Relaxed structures from a DFT study of an O dangling bond (backed by two Al) near the interface of amorphous Al2O3 on monolayer WSe2

They can include metastable forms and reference structures, such as a clean host or a free molecule. Learned potentials proposed many of the starting structures, and made any amorphous part.

A periodic cell (Al128H15O200Se64W32, charge -1), relaxed in HSE06+D3(BJ):
439
Lattice="13.1978 11.4296 0 -13.1978 11.4296 0 0 0 19.3007" pbc="T T T"
Se 2.187 3.58 1.641
Se -6.048 6.43 1.638
Se 0.524 6.437 1.645
Se 3.844 6.423 1.616
Se 7.152 6.433 1.641
Se -7.705 9.304 1.619
Se -4.401 9.31 1.641
Se -1.115 9.313 1.647
Se 2.185 9.298 1.627
Se 5.496 9.304 1.62
Se 8.796 9.309 1.644
Se -9.354 12.161 1.635
Se 3.844 12.159 1.641
Se 2.185 15.009 1.648
Se 3.84 17.85 1.619
Se -1.119 20.737 1.649
Se 2.183 20.725 1.626
Se 0.551 0.72 1.662
Se -1.126 3.617 1.708
Se -2.764 6.463 1.687
Se -6.047 12.171 1.651
Se -2.755 12.176 1.676
Se 0.551 12.152 1.669
Se 7.15 12.166 1.658
Se 10.439 12.171 1.674
Se -7.698 15.008 1.652
Se -4.411 15.028 1.686
Se -1.126 15.049 1.715
Se 5.497 15.004 1.655
Se 8.783 15.025 1.685
Se -2.764 17.893 1.695
Se 0.522 17.865 1.653
W -2.767 2.644 3.334
W 0.551 2.638 3.313
W -4.413 5.499 3.326
W -1.111 5.512 3.334
W 2.193 5.488 3.284
W 5.491 5.492 3.292
W -9.356 8.33 3.261
W -6.063 8.345 3.277
W 0.538 8.344 3.287
W 3.845 8.33 3.26
W 7.136 8.346 3.283
W -2.759 8.366 3.312
W -10.993 11.199 3.29
W -7.706 11.206 3.288
W -4.413 11.206 3.31
W -1.099 11.206 3.315
W 2.204 11.199 3.295
W 5.49 11.201 3.294
W 8.785 11.199 3.316
W 12.1 11.205 3.31
W -9.361 14.062 3.298
W -6.057 14.065 3.322
W -2.768 14.075 3.34
W 0.549 14.069 3.322
W 3.835 14.061 3.304
W 7.139 14.063 3.326
W -4.416 16.931 3.331
W -1.113 16.942 3.343
W 2.192 16.917 3.291
W 5.489 16.919 3.292
W -2.765 19.798 3.32
W 0.536 19.775 3.29
Se 0.567 0.727 4.938
Se 3.84 6.44 4.933
Se -7.724 9.289 4.919
Se -4.43 9.29 4.94
Se 2.212 9.273 4.918
Se 5.474 9.283 4.926
Se -9.35 12.156 4.948
Se 0.566 12.156 4.945
Se 3.84 17.87 4.934
Se 2.21 20.706 4.92
Se -1.1 3.594 4.977
Se 2.199 3.597 4.959
Se 0.557 6.444 4.953
Se -6.074 6.457 4.951
Se -2.763 6.472 4.972
Se 7.121 6.461 4.958
Se -1.096 9.302 4.957
Se 8.761 9.288 4.957
Se 7.13 12.147 4.965
Se -6.067 12.151 4.959
Se -2.758 12.153 4.967
Se 3.848 12.153 4.954
Se 10.445 12.152 4.96
Se -7.718 15.022 4.958
Se -4.422 15.025 4.991
Se -1.102 15.024 4.987
Se 2.199 15.025 4.966
Se 5.479 15.021 4.96
Se 8.78 15.024 4.988
Se -2.768 17.902 4.982
Se 0.556 17.877 4.958
Se -1.098 20.736 4.959
H 1.505 8.215 7.141
H 1.486 19.538 7.146
H -11.473 11.241 7.185
H 1.755 11.235 7.161
H -3.643 6.399 7.535
H -3.698 17.758 7.541
O 9.758 10.268 7.739
O -0.833 12.076 7.708
O 12.364 12.064 7.688
H -5.74 8.486 7.784
O -6.201 9.338 7.81
O 6.865 9.695 7.757
O -3.452 10.274 7.779
O -11.693 10.563 7.832
O 1.529 10.593 7.841
O 1.446 2.188 7.902
O -3.707 5.523 7.914
O 1.42 13.688 7.941
O 1.392 7.73 7.968
Al -2.545 11.835 8.044
Al 10.645 11.818 7.997
O -3.734 16.913 7.988
O 1.377 19.099 7.997
O 6.84 6.008 8.102
O 4.275 7.571 8.088
O 9.142 12.576 8.088
O 4.257 18.957 8.114
O -6.282 6.161 8.188
O -4.068 12.568 8.222
O 7.025 14.886 8.214
O -1.394 3.372 8.311
O -1.14 6.141 8.267
Al 8.012 10.886 8.319
O -6.554 11.85 8.314
O -6.102 14.783 8.317
O -1.007 20.444 8.349
Al -0.185 2.206 8.437
Al 5.454 9.009 8.437
O -1.01 9.051 8.358
Al -5.132 10.874 8.377
O -8.875 13.381 8.393
O 4.3 13.381 8.39
O -1.491 14.748 8.37
O -1.147 17.505 8.35
O 4.381 4.746 8.503
Al -7.856 8.96 8.501
O 6.777 12.234 8.522
Al -0.208 13.657 8.48
O 4.393 16.201 8.539
O -8.955 10.324 8.609
Al -0.151 10.638 8.63
Al -0.173 22.045 8.622
Al -2.203 4.838 8.724
Al -5.215 4.928 8.745
Al -0.261 7.478 8.698
O 4.289 10.368 8.66
Al -7.801 14.764 8.689
Al 5.365 14.761 8.674
Al -0.284 18.869 8.732
Al -2.25 16.238 8.843
Al -5.247 16.365 8.819
Al 5.389 6.352 8.868
Al 8.076 13.63 8.931
Al 5.399 17.762 8.904
Al 2.792 7.399 9.012
Al 10.601 9.467 9.028
Al -8.114 11.862 8.982
Al 5.142 11.897 9.006
Al 2.772 18.79 9.047
Al -2.585 9.473 9.086
Al -10.544 13.466 9.07
Al 2.641 13.475 9.088
Al -4.906 13.763 9.112
O -3.904 3.614 9.286
Al -10.722 10.31 9.383
Al 2.519 10.339 9.385
O -3.865 15.137 9.541
O 11.388 11.051 9.64
O -1.818 11.066 9.659
O 2.299 5.913 9.796
O -7.265 8.036 9.84
O 5.994 7.998 9.779
O -3.411 8.206 9.868
O 2.339 17.318 9.875
O -3.367 19.668 9.901
O 0.772 10.131 10.048
O -10.462 11.94 10.022
O 2.728 11.964 10.046
O 0.758 21.547 10.047
Al 3.58 4.673 10.134
O -4.79 10.475 10.107
O 8.42 10.53 10.084
O -0.031 1.76 10.21
O 2.929 8.721 10.204
O -0.029 13.188 10.242
Al 3.63 16.08 10.207
O 2.921 20.13 10.218
O 2.469 3.239 10.388
O 2.509 14.654 10.436
O 0.14 7.45 10.453
O -7.881 14.808 10.507
O 5.354 14.819 10.503
O 0.149 18.872 10.482
O -2.548 5.442 10.57
O 4.905 5.922 10.616
O -5.437 13.154 10.639
O -5.497 4.94 10.664
O -8.075 12.058 10.726
O 5.14 12.117 10.749
O 7.872 13.297 10.666
O -5.588 16.446 10.659
O -2.536 16.948 10.661
O 4.973 17.34 10.651
Al -3.895 4.187 10.951
Al 1.017 5.993 11.085
Al -4.647 8.958 11.128
Al 8.558 8.99 11.085
Al 11.984 12.162 11.138
Al 1.031 17.42 11.134
O 0.05 4.478 11.243
Al -2.528 7.227 11.246
Al -1.236 12.17 11.155
Al -3.95 15.88 11.232
O 0.085 15.895 11.272
Al -2.485 18.703 11.292
Al 0 9.21 11.361
Al -4.619 11.706 11.446
Al 8.609 11.754 11.408
Al 0.013 20.65 11.388
Al 0.9 2.834 11.466
Al -7.406 7.671 11.515
Al 5.778 7.695 11.459
Al -7.031 13.252 11.514
Al 6.244 13.293 11.493
Al 0.937 14.228 11.514
Al -7.184 16.183 11.551
Al 6.099 16.179 11.558
O -1.729 8.846 11.674
Al -9.649 12.037 11.663
Al 3.555 12.095 11.669
O -2.949 12.369 11.66
O 10.283 12.366 11.664
O -1.698 20.288 11.742
O -4.129 7.435 11.957
Al 3.026 8.73 11.981
O -6.278 8.953 12.017
O 6.925 8.959 11.988
O -4.11 18.901 11.957
Al 3.03 20.104 12.007
O -2.808 3.476 12.137
Al -1.506 4.722 12.142
O -0.569 10.828 12.242
O -2.75 14.917 12.165
Al -1.456 16.155 12.175
O -0.541 22.28 12.24
O 2.045 6.167 12.437
O -9.552 10.358 12.398
O 3.621 10.408 12.394
O 1.339 8.87 12.524
O -4.096 10.094 12.48
O 9.101 10.099 12.475
O -6.118 11.858 12.546
O 7.116 11.904 12.504
O -11.294 12.409 12.545
O 1.861 12.476 12.531
O 2.042 17.644 12.495
O 1.347 20.307 12.546
O -0.613 1.867 12.623
O -6.706 6.35 12.623
O 6.445 6.379 12.595
O -1.554 6.463 12.612
O -8.783 7.783 12.628
O 4.401 7.821 12.588
O -0.65 13.273 12.646
O -6.585 14.713 12.618
O 6.625 14.739 12.642
O -1.516 17.903 12.659
O -8.878 13.325 12.781
O 4.283 13.354 12.815
O 1.8 3.445 13.025
O 4.543 4.772 12.994
Al -2.335 10.01 13.047
O 4.528 16.202 13.013
Al 10.857 10.014 13.068
O 1.804 14.908 13.07
O -4.454 16.549 13.109
Al -5.097 18.186 13.126
Al -5.055 6.763 13.213
Al 10.594 13.349 13.228
Al -2.589 13.36 13.222
Al 0.348 0.521 13.455
O -4.396 5.222 13.524
Al 0.323 11.948 13.461
Al -5.813 9.689 13.594
Al 7.436 9.674 13.563
Al 2.654 5.095 13.677
Al 2.665 16.548 13.717
O -0.995 4.283 13.794
Al 5.005 6.484 13.75
O -4.453 13.646 13.781
O 8.74 13.664 13.805
Al -5.252 15.201 13.839
O -0.96 15.717 13.829
Al 5.038 17.873 13.787
Al -10.446 13.398 13.864
Al 2.739 13.416 13.89
Al -7.987 14.648 13.881
Al 5.198 14.646 13.902
Al 7.946 15.233 13.895
O -2.368 11.515 14.041
O 10.827 11.522 14.043
Al -9.223 10.404 14.126
Al 3.971 10.421 14.119
Al -5.681 12.45 14.121
Al 7.515 12.456 14.104
Al -1.383 7.063 14.248
Al 0.479 3.552 14.323
O -5.291 8.099 14.344
O 7.919 8.051 14.315
O -2.198 8.69 14.341
Al 1.206 8.989 14.259
Al -1.366 18.516 14.28
Al 1.21 20.423 14.279
Al 0.508 15.009 14.38
O -2.195 20.133 14.371
O -7.596 9.992 14.611
O 5.6 10.002 14.59
O 0.521 10.566 14.679
O 0.52 21.997 14.691
O 0.958 1.875 14.827
O 3.581 6.202 14.787
O -10.289 9.126 14.827
O 2.908 9.128 14.803
O -5.25 10.906 14.782
O 7.954 10.906 14.761
O -9.84 11.912 14.849
O 0.95 13.313 14.847
O -6.622 15.742 14.825
O 3.607 17.632 14.827
O 3.676 3.225 14.912
O 0.231 7.659 14.887
O 3.333 11.915 14.853
O 6.14 13.219 14.902
O -7.045 13.253 14.906
O 6.521 15.695 14.875
O 0.239 19.099 14.927
O -2.182 2.329 14.962
O 1.415 4.907 14.98
O -2.192 13.759 14.982
O 3.668 14.658 14.953
O 1.433 16.364 15.036
Al -1.971 4.077 15.315
Al -1.957 15.503 15.323
O -7.304 6.948 15.422
O 5.87 6.965 15.39
O -2.037 5.961 15.476
O -2.06 17.394 15.469
Al -2.535 12.083 15.719
Al 10.669 12.096 15.725
O -3.732 15.627 15.941
O -3.682 4.17 16.044
Al 7.591 7.659 16.048
Al -5.592 7.653 16.07
Al -2.603 8.948 16.081
Al -2.6 20.388 16.107
O -0.362 3.619 16.215
O -0.355 15.057 16.246
Al 4.432 6.452 16.288
Al 4.452 17.883 16.327
Al -7.395 10.174 16.382
Al 5.801 10.183 16.358
O -4.189 12.641 16.432
O -3.751 7.709 16.497
O -3.244 10.476 16.509
O 9.954 10.485 16.511
Al 0.227 10.583 16.5
Al -4.929 10.929 16.527
Al 8.27 10.94 16.514
O -0.927 11.951 16.523
O 12.276 11.966 16.529
O 9.021 12.646 16.451
Al -6.538 16.146 16.517
O -3.76 19.152 16.5
Al 0.232 22.026 16.511
Al 0.303 1.871 16.621
Al -10.128 8.99 16.638
Al 3.067 8.987 16.615
Al -9.952 11.982 16.614
Al 3.24 11.983 16.619
Al 0.288 13.286 16.631
Al 6.662 16.14 16.554
Al 3.659 3.514 16.67
Al 0.922 4.833 16.66
Al -3.494 5.936 16.669
Al 0.217 7.817 16.707
Al -7.082 13.219 16.676
Al 6.116 13.217 16.673
Al 3.664 14.951 16.709
Al 0.93 16.274 16.712
Al -3.511 17.382 16.655
Al 0.221 19.262 16.747
O -1.009 9.083 16.842
O -5.987 9.237 16.81
O 7.206 9.24 16.78
O -5.404 17.433 16.834
O 4.887 4.821 16.945
O -5.392 5.991 16.863
O 1.377 9.181 16.947
O -9.096 10.421 16.942
O 4.099 10.417 16.926
O -1.009 20.524 16.872
O -11.656 11.96 17.048
Al -4.186 14.269 17.015
O 4.891 16.257 17.001
O 1.381 20.624 16.978
O -6.57 11.608 17.066
O 6.632 11.604 17.06
O 1.535 11.953 17.056
O -8.834 13.335 17.128
O 4.364 13.328 17.142
Al 9.02 14.256 17.087
O -6.007 14.556 17.227
O 2.08 3.684 17.317
O 3.794 7.633 17.301
O 7.192 14.541 17.256
O 3.809 19.076 17.327
O 0.439 6.294 17.417
O 2.092 15.135 17.371
O 0.415 17.733 17.454
O -2.692 16.947 18.148
O -2.664 5.532 18.171
H -1.763 5.857 18.23
O -2.943 14.322 18.244
H -1.792 17.273 18.219
O -2.936 2.87 18.322
O -0.342 2.192 18.384
H -1.333 2.391 18.385
O -0.371 13.601 18.389
H -1.358 13.819 18.367
H -2.764 15.279 18.406
H -2.747 3.828 18.453
H 0.09 2.861 18.923
H 0.06 14.266 18.935
